Relaxed surfaces of LaSSe (P21/c)

Miller indices refer to the conventional cell with roughly a = 8.4 Å, b = 4.2 Å, c = 8.4 Å, beta = 89.9°. A slab's termination, or an adsorbate's site, needn't be the most stable one. Unless it was free, the lattice is the bulk crystal's, which may come from another functional.

A (11-2) slab (16 La, 16 S and 16 Se atoms), relaxed in r2SCAN:
48
Lattice="9.3899 0 0 3.7134 11.2661 0 0 0 25.3805" pbc="T T F"
Se 4.014 7.663 7.847
Se 3.263 5.219 8.109
La 10.442 7.336 8.094
S 8.966 4.779 8.225
S 10.859 10.502 8.186
La 8.684 1.842 8.269
Se 2.375 2.378 8.466
Se 5.196 10.66 8.636
S 7.925 8.25 8.921
S 6.115 2.677 9.06
La 6.285 5.679 9.054
La 4.604 0.106 9.229
La 12.277 9.809 10.634
La 10.701 4.322 10.687
S 10.868 7.27 10.916
S 9.02 1.674 10.997
Se 5.879 10.277 10.964
Se 5.063 7.437 11.164
Se 3.42 2.075 11.52
Se 4.392 5.106 11.536
S 7.984 5.165 11.707
S 9.698 10.763 11.673
La 8.176 8.084 11.772
La 6.442 2.668 11.932
La 1.059 1.063 13.448
La 3.038 6.913 13.609
S 1.516 4.234 13.707
S 12.62 9.833 13.673
Se 6.822 9.891 13.845
Se 4.081 1.656 13.86
Se 6.152 7.56 14.217
S 7.871 2.058 14.383
Se 5.336 4.72 14.416
S 9.737 7.727 14.464
La 8.328 5.188 14.746
La 9.903 10.675 14.694
La 2.897 3.626 16.151
S 1.386 1.054 16.321
La 4.93 9.318 16.327
S 3.29 6.748 16.459
Se 6.018 4.338 16.744
Se 5.126 1.353 16.914
La 8.207 1.889 17.111
S 9.746 4.495 17.194
S 11.638 10.218 17.156
La 10.162 7.661 17.287
Se 7.952 9.778 17.271
Se 7.201 7.334 17.533

A (11-2) slab (16 La, 16 S and 16 Se atoms), relaxed in r2SCAN:
48
Lattice="9.3899 0 0 3.7134 11.2661 0 0 0 25.3805" pbc="T T F"
Se 4.054 7.602 7.951
Se 3.267 5.205 8.097
La 10.455 7.337 8.111
S 8.984 4.77 8.205
S 10.864 10.472 8.195
La 8.75 1.802 8.28
Se 2.403 2.438 8.515
Se 5.17 10.564 8.709
S 7.929 8.234 8.935
S 6.155 2.651 9.047
La 6.338 5.634 9.067
La 4.585 0.123 9.225
La 10.687 4.312 10.681
La 12.285 9.813 10.663
S 10.866 7.269 10.928
S 9.025 1.666 11.011
Se 5.897 10.294 11.006
Se 5.046 7.399 11.204
Se 3.415 2.089 11.504
Se 4.354 5.061 11.474
S 7.964 5.172 11.689
S 9.699 10.771 11.671
La 8.19 8.113 11.769
La 6.432 2.649 11.927
La 1.069 1.082 13.454
La 3.024 6.884 13.612
S 1.515 4.226 13.71
S 3.25 9.826 13.692
Se 4.086 1.643 13.876
Se 6.861 9.937 13.906
Se 6.169 7.599 14.176
S 7.866 2.065 14.37
Se 5.317 4.704 14.374
S 9.739 7.728 14.453
La 8.32 5.185 14.718
La 9.917 10.686 14.7
La 2.916 3.608 16.155
S 1.346 1.08 16.333
La 4.876 9.364 16.313
S 3.285 6.763 16.446
Se 6.045 4.433 16.671
Se 5.098 1.293 16.866
La 8.141 1.929 17.101
S 9.741 4.525 17.185
S 11.621 10.227 17.175
La 10.15 7.66 17.269
Se 7.947 9.792 17.283
Se 7.161 7.395 17.429

A (100) slab (8 La, 8 S and 8 Se atoms), relaxed in r2SCAN:
24
Lattice="4.1893 0 0 0 8.3972 0 0 0 30.2021" pbc="T T F"
S 1.147 3.124 7.776
S 0.948 7.322 7.776
La 3.358 1.121 8.532
La 2.926 5.319 8.532
Se 1.382 1.018 10.877
Se 3.416 3.244 10.921
Se 0.713 5.216 10.877
Se 2.868 7.443 10.921
La 1.176 3.166 13.302
La 0.918 7.365 13.302
S 3.189 1.096 13.978
S 3.095 5.295 13.978
S 1.094 3.185 16.224
S 1.001 7.384 16.224
La 3.271 1.116 16.9
La 3.013 5.314 16.9
Se 1.321 1.038 19.281
Se 3.477 3.264 19.325
Se 0.774 5.236 19.281
Se 2.807 7.462 19.325
La 1.264 3.161 21.67
La 0.831 7.359 21.67
S 3.241 1.158 22.426
S 3.043 5.356 22.426

A (111) slab (16 La, 16 S and 16 Se atoms), relaxed in r2SCAN with the first 18 atoms held:
48
Lattice="9.3842 0 0 1.895 9.1967 0 0 0 29.3933" pbc="T T F"
La 1.524 1.911 12.364
Se 8.878 4.333 12.876
S 7.071 7.612 13.034
S 7.981 0.849 13.086
La 4.313 6.686 13.448
Se 5.946 3.941 13.662
Se 3.521 3.792 14.095
La 5.154 1.046 14.308
S 2.396 0.121 14.723
S 1.485 6.884 14.671
Se 9.973 3.399 14.881
La 7.943 5.822 15.392
La 9.038 0.388 15.789
Se 7.008 2.81 16.301
S 5.201 6.089 16.459
S 8.006 8.522 16.511
La 2.442 5.163 16.874
Se 4.076 2.418 17.087
S 3.134 0.723 8.045
Se 4.674 6.028 8.341
La 2.506 8.847 8.781
La 3.15 3.336 9.207
Se 1.288 5.913 9.248
S 9.095 9.181 9.652
S 0.507 2.316 9.759
Se 8.235 5.594 9.811
La 6.368 8.264 9.994
Se 5.509 5.271 10.453
La 7.208 2.568 10.931
S 4.342 1.669 11.306
S 3.43 8.34 11.294
Se 2.533 4.771 11.843
La 9.85 7.279 11.946
Se 1.652 2.242 17.483
La 5.294 8.737 17.789
S 9.015 5.282 18.068
S 2.407 7.855 18.072
Se 8.043 1.735 18.718
La 6.012 4.252 18.742
La 8.878 7.899 19.453
S 3.352 4.674 19.611
S 6.113 6.877 19.885
Se 5.086 1.174 20.061
La 0.852 3.533 20.177
Se 2.748 0.912 20.626
La 3.231 7.296 20.713
Se 8.905 0.785 20.968
S 10.119 6.148 21.36
